Relaxed surfaces of Gd2Pb2O7 (Fd-3m)

Miller indices refer to the conventional cell with roughly a = 10.7 Å. A slab's termination, or an adsorbate's site, needn't be the most stable one. Unless it was free, the lattice is the bulk crystal's, which may come from another functional.

A (111) slab (16 Gd, 56 O and 16 Pb atoms, net moment 2 μB), relaxed in r2SCAN with the first 38 atoms held:
88
Lattice="7.6003 0 0 0 13.164 0 0 0 27.7912" pbc="T T F"
Pb 0 0 11.752
Pb 3.8 0 11.752
Pb 1.9 3.291 11.752
Gd 5.7 3.291 11.752
Pb 0 6.582 11.752
Pb 3.8 6.582 11.752
Gd 1.9 9.873 11.752
Pb 5.7 9.873 11.752
O 0.224 2.065 12.344
O 3.576 2.065 12.344
O 5.7 5.744 12.344
O 4.024 8.647 12.344
O 7.376 8.647 12.344
O 1.9 12.326 12.344
O 1.9 3.55 13.896
O 0.224 6.453 13.896
O 3.576 6.453 13.896
O 5.7 10.132 13.896
O 4.024 13.035 13.896
O 7.376 13.035 13.896
O 5.7 3.291 14.079
O 1.9 9.873 14.079
Gd 0 2.194 14.854
Gd 3.8 2.194 14.854
Pb 1.9 5.485 14.854
Gd 5.7 5.485 14.854
Gd 0 8.776 14.854
Gd 3.8 8.776 14.854
Gd 1.9 12.067 14.854
Pb 5.7 12.067 14.854
O 1.9 1.097 15.63
O 5.7 7.679 15.63
O 5.7 0.838 15.813
O 0.224 4.517 15.813
O 3.576 4.517 15.813
O 1.9 7.42 15.813
O 4.024 11.099 15.813
O 7.376 11.099 15.813
O 3.739 8.789 7.744
O 3.995 2.27 7.79
O 5.738 5.364 7.759
O 1.994 5.506 8.12
O 5.652 12.03 8.054
Pb 2.045 1.235 8.229
Pb 5.609 7.537 8.22
Gd 3.891 4.317 8.686
Gd 5.476 1.009 8.842
Gd 2.133 7.575 8.844
Gd 3.977 10.777 8.811
Gd 0.041 4.639 8.857
Gd 7.453 11.138 8.988
O 1.786 9.967 9.413
O 3.454 0.044 9.548
O 0.187 0.093 9.596
O 1.766 2.964 9.559
O 5.917 3.202 9.557
O 4.131 6.789 9.647
O 7.429 6.863 9.554
O 5.823 9.612 9.573
O 3.577 4.507 11.127
O 5.663 0.798 11.202
O 0.261 4.572 11.201
O 1.923 7.444 11.198
O 4.03 11.071 11.164
O 7.375 11.094 11.277
O 3.867 2.241 17.238
O 7.529 2.233 17.244
O 5.709 5.382 17.242
O 3.641 8.864 17.348
O 0.252 8.928 17.442
O 1.88 11.824 17.418
Gd 1.905 1.127 17.838
Gd 5.714 7.638 17.848
Pb 7.534 11.031 17.929
Pb 5.692 1.247 17.974
Pb 3.902 4.312 17.974
Pb 7.513 4.313 17.971
Pb 1.942 7.603 17.979
Pb 3.823 10.974 17.977
O 1.903 3.557 18.523
O 0.216 6.417 18.502
O 3.635 6.402 18.548
O 5.715 10.119 18.548
O 4.061 13.053 18.5
O 7.333 13.065 18.537
O 5.699 3.279 18.971
O 1.999 9.046 19.928
O 2.56 10.212 19.891

A (110) slab (12 Gd, 42 O and 12 Pb atoms), relaxed in r2SCAN:
66
Lattice="7.6003 0 0 0 10.7484 0 0 0 26.7804" pbc="T T F"
Pb 1.808 2.82 7.453
O 5.205 10.24 7.88
O 0.18 1.472 7.959
O 3.492 1.606 8.016
Gd 5.654 2.176 8.015
O 6.251 9.454 8.395
O 1.855 3.742 9.444
O 5.704 3.886 9.365
O 1.908 9.728 9.537
Pb 3.763 10.729 9.516
Pb 0.02 10.691 9.563
O 5.71 6.706 9.662
O 1.917 6.545 9.805
O 5.695 1.1 9.866
Gd 0 5.43 9.874
Gd 3.833 5.435 9.878
O 4.048 9.361 11.158
O 0.268 1.284 11.256
O 3.528 1.259 11.281
O 7.449 9.366 11.302
Pb 1.907 2.643 11.393
Gd 1.929 8.085 11.426
Pb 5.734 8.064 11.374
Gd 5.719 2.638 11.525
O 0.19 3.995 11.688
O 3.621 3.995 11.677
O 4.033 6.743 11.783
O 7.408 6.731 11.78
O 5.727 1.341 13.391
O 1.882 1.802 13.391
O 5.706 4.362 13.391
Pb 0.018 5.344 13.391
Pb 3.809 5.352 13.391
O 1.915 6.286 13.391
O 5.664 9.053 13.392
O 1.96 9.415 13.391
Gd 0.033 10.691 13.391
Gd 3.826 10.704 13.391
O 4.032 6.743 14.999
O 7.409 6.731 15.002
O 0.19 3.995 15.095
O 3.621 3.996 15.105
Gd 5.718 2.637 15.257
Pb 1.907 2.643 15.39
Gd 1.929 8.085 15.356
Pb 5.734 8.064 15.407
O 0.268 1.284 15.526
O 3.529 1.259 15.501
O 7.45 9.365 15.48
O 4.047 9.36 15.624
O 5.695 1.099 16.916
Gd 3.832 5.435 16.904
Gd 7.599 5.429 16.908
O 1.917 6.544 16.977
O 5.709 6.705 17.119
O 1.907 9.728 17.247
Pb 0.02 10.69 17.218
O 1.855 3.742 17.339
Pb 3.763 10.728 17.267
O 5.704 3.886 17.417
O 6.251 9.452 18.385
O 0.179 1.472 18.823
O 3.492 1.604 18.766
Gd 5.654 2.176 18.768
O 5.205 10.238 18.901
Pb 1.808 2.818 19.33

A (111) slab (8 Gd, 28 O and 8 Pb atoms, net moment 1.1 μB), relaxed in r2SCAN with the first 19 atoms held:
44
Lattice="7.6003 0 0 -3.8001 6.582 0 0 0 26.2398" pbc="T T F"
O 1.9 0.838 11.159
O -0.224 4.517 11.159
O 4.024 4.517 11.159
Pb 0 0 11.752
Pb 3.8 0 11.752
Pb -1.9 3.291 11.752
Gd 1.9 3.291 11.752
O -0.224 2.065 12.344
O 4.024 2.065 12.344
O 1.9 5.744 12.344
O -1.9 3.55 13.896
O -3.576 6.453 13.896
O -0.224 6.453 13.896
O 1.9 3.291 14.079
Gd 0 2.194 14.854
Gd 3.8 2.194 14.854
Pb -1.9 5.485 14.854
Gd 1.9 5.485 14.854
O 5.7 1.097 15.63
O 3.855 2.162 7.716
O -0.061 2.152 7.782
O 1.906 5.559 7.782
O -1.891 5.48 8.17
Pb 5.797 1.041 8.427
Gd 0.009 4.383 8.675
Gd 1.84 1.064 8.755
Gd 3.798 4.457 8.755
O 4.084 0.261 9.621
O 5.616 2.915 9.621
O 1.92 3.279 9.562
O 7.364 0.137 9.657
O 1.901 0.839 15.85
O -0.223 4.517 15.852
O 4.024 4.516 15.85
O 0.187 2.3 17.45
O 1.901 5.27 17.45
O 3.609 2.304 17.455
Gd 5.699 1.097 17.868
Pb 1.899 1.054 17.972
Pb -0.035 4.408 17.974
Pb 3.837 4.411 17.972
O -1.901 3.537 18.614
O -3.588 6.46 18.618
O -0.214 6.46 18.614

A (331) slab (20 Gd, 70 O and 20 Pb atoms), relaxed in r2SCAN with the first 43 atoms held:
110
Lattice="7.6003 0 0 3.8001 16.5644 0 0 0 27.6365" pbc="T T F"
Pb 3.8 6.103 11.697
Pb 7.6 6.103 11.697
Gd 5.7 14.385 11.697
Pb 9.5 14.385 11.697
O 5.7 5.104 11.933
O 3.576 13.129 12.223
O 7.824 13.129 12.223
O 1.9 2.488 12.549
O 5.7 2.18 12.622
O 4.024 10.513 12.84
O 7.376 10.513 12.84
Gd 3.8 0.872 12.93
Gd 7.6 0.872 12.93
Pb 5.7 9.154 12.93
Gd 9.5 9.154 12.93
O 4.024 7.795 13.02
O 7.376 7.795 13.02
O 5.7 16.128 13.238
O 9.5 15.82 13.311
O 3.576 5.179 13.636
O 7.824 5.179 13.636
O 5.7 13.204 13.927
Pb 1.9 3.923 14.163
Gd 5.7 3.923 14.163
Pb 3.8 12.205 14.163
Pb 7.6 12.205 14.163
O 9.5 11.206 14.398
O 3.576 2.667 14.689
O 7.824 2.667 14.689
O 5.7 8.591 15.015
O 1.9 8.282 15.088
O 4.024 0.051 15.306
O 7.376 0.051 15.306
Gd 3.8 6.974 15.396
Gd 7.6 6.974 15.396
Gd 5.7 15.257 15.396
Pb 9.5 15.257 15.396
O 3.576 13.898 15.486
O 7.824 13.898 15.486
O 5.7 5.667 15.704
O 1.9 5.358 15.777
O 4.024 11.282 16.102
O 7.376 11.282 16.102
O 1.9 6.459 7.897
O 3.497 14.903 7.87
O 7.904 14.904 7.87
O 3.751 12.296 8.039
O 7.649 12.296 8.04
Pb 9.5 13.334 8.015
Gd 5.7 13.565 8.147
O 1.9 3.622 8.377
O 5.7 4.268 8.435
Gd 3.634 5.12 8.355
Gd 7.767 5.121 8.355
O 3.865 9.474 8.777
O 7.535 9.474 8.777
O 5.7 1.042 8.915
Gd 9.5 8.286 9.229
Pb 5.7 8.513 9.199
Pb 7.712 16.492 9.203
Pb 11.289 16.492 9.203
O 5.7 15.695 9.261
O 4.204 6.927 9.682
O 7.197 6.926 9.682
O 5.7 12.728 10.136
O 9.5 12.901 10.091
Pb 1.9 2.921 10.425
Gd 5.7 3.061 10.423
Gd 3.776 11.302 10.39
Gd 7.625 11.302 10.389
O 3.614 1.644 10.45
O 7.787 1.643 10.451
O 3.542 4.336 10.486
O 7.859 4.336 10.486
O 5.7 9.823 10.849
O 9.5 10.051 10.805
O 3.594 15.616 11.13
O 7.806 15.616 11.13
O 1.9 7.082 11.32
O 5.7 2.777 16.39
Pb 3.816 1.712 16.725
Pb 7.584 1.712 16.725
Gd 9.5 10.137 16.668
Pb 5.7 10.109 16.813
O 1.9 0.728 16.914
O 3.968 8.813 17.243
O 7.432 8.813 17.242
O 5.7 14.431 17.448
O 9.5 14.599 17.415
O 3.803 6.108 17.617
O 7.597 6.108 17.617
Gd 5.7 4.712 17.679
Gd 3.793 13.048 17.824
Gd 7.607 13.048 17.824
O 3.547 3.509 17.899
O 7.853 3.51 17.897
Pb 1.9 4.847 17.888
O 9.5 11.862 17.991
O 5.7 11.66 18.286
O 4.104 0.585 18.517
O 7.296 0.585 18.516
Gd 5.698 15.973 18.918
Pb 3.646 7.667 19.031
Pb 7.754 7.667 19.03
O 9.5 8.94 19.107
Pb 9.501 15.788 19.136
O 1.9 6.255 19.588
O 5.7 7.15 19.593
O 3.749 14.712 19.556
O 7.651 14.712 19.556

A (211) slab (20 Gd, 70 O and 20 Pb atoms, net moment 2 μB), relaxed in r2SCAN:
110
Lattice="7.6003 0 0 0 18.6168 0 0 0 26.35" pbc="T T F"
O 2.131 4.856 7.533
O 3.642 9.628 7.559
Pb 7.077 12.477 7.62
O 3.299 5.478 7.679
O 0.066 10.394 7.961
Gd 3.874 3.162 8.057
Pb 5.695 18.185 8.441
Pb 1.909 9.46 8.608
Gd 5.565 9.353 8.816
O 5.428 11.665 8.848
O 5.735 15.966 8.777
O 2.291 2.072 8.865
O 0.358 8.03 8.928
O 5.478 2.046 9.018
O 1.903 16.283 9.043
O 5.629 6.85 9.152
Gd 1.906 18.458 9.214
O 0.176 13.142 9.63
O 3.655 13.095 9.768
Pb 7.573 6.243 9.877
O 3.459 8.454 9.947
O 4.032 18.022 9.939
O 7.358 18.125 9.934
O 4.002 4.212 9.98
O 7.399 4.175 10.042
Pb 3.752 6.371 9.961
Gd 3.854 15.487 9.96
Gd 7.576 15.488 9.996
O 1.683 10.254 10.627
O 1.896 5.646 10.726
Gd 1.842 3.146 10.926
Pb 5.735 3.053 10.857
Pb 1.864 12.374 10.855
O 5.747 9.932 11.025
Gd 5.626 12.396 10.986
O 5.705 14.636 11.165
O 1.888 0.548 11.36
O 1.936 14.436 11.355
O 4.022 2.164 11.866
O 7.411 2.154 11.902
O 7.394 6.997 11.89
O 4.017 6.858 12.024
Pb 3.834 0.025 12.077
Pb 7.557 -0.001 12.099
Gd 3.815 9.307 12.154
O 3.546 11.723 12.208
O 0.216 11.845 12.236
O 0.235 16.472 12.193
O 3.577 16.487 12.195
Gd 7.575 9.425 12.266
O 5.707 4.098 12.76
O 5.687 18.026 12.862
O 1.898 3.888 13.111
Pb 5.747 6.234 13.143
Gd 1.916 6.228 13.172
Pb 1.92 15.517 13.189
Gd 5.688 15.527 13.191
O 1.903 8.582 13.261
O 5.686 12.997 13.515
O 5.707 8.364 13.586
O 0.197 0.594 14.17
O 3.552 0.659 14.159
Gd 0.013 3.08 14.228
Gd 3.825 3.121 14.157
O 3.573 14.537 14.196
O 0.233 14.584 14.219
O 4.037 5.595 14.308
Pb 3.831 12.39 14.29
Pb 7.563 12.456 14.299
O 7.387 5.562 14.366
O 4.025 10.259 14.535
O 7.403 10.296 14.502
O 1.894 11.866 15.035
O 1.956 16.578 15.048
O 5.713 16.394 15.232
O 5.715 2.478 15.302
Gd 5.618 0.029 15.376
Gd 1.858 9.274 15.432
Pb 1.863 0.022 15.494
Pb 5.73 9.368 15.522
O 1.903 6.798 15.554
O 1.778 2.116 15.717
O 7.407 8.272 16.312
O 3.483 3.977 16.388
Pb 3.759 6.051 16.364
Pb 7.588 6.197 16.444
O 4.007 8.205 16.404
Gd 3.867 15.524 16.423
Gd 7.584 15.566 16.41
O 7.366 12.895 16.471
O 4.043 12.999 16.452
O 3.656 17.909 16.611
O 0.322 4.167 16.757
O 0.194 17.909 16.77
Gd 1.918 12.571 17.18
O 5.651 5.636 17.263
O 5.454 10.333 17.402
O 1.912 14.736 17.352
O 5.398 0.771 17.5
Gd 5.505 3.058 17.49
O 2.296 10.317 17.569
O 5.744 15.063 17.623
Pb 1.86 2.979 17.694
Pb 5.7 12.859 17.96
Gd 3.879 9.233 18.308
O 0.02 2.138 18.438
O 1.46 6.945 18.548
O 2.772 6.896 18.458
Pb 7.05 0.024 18.747
O 3.561 2.835 18.786
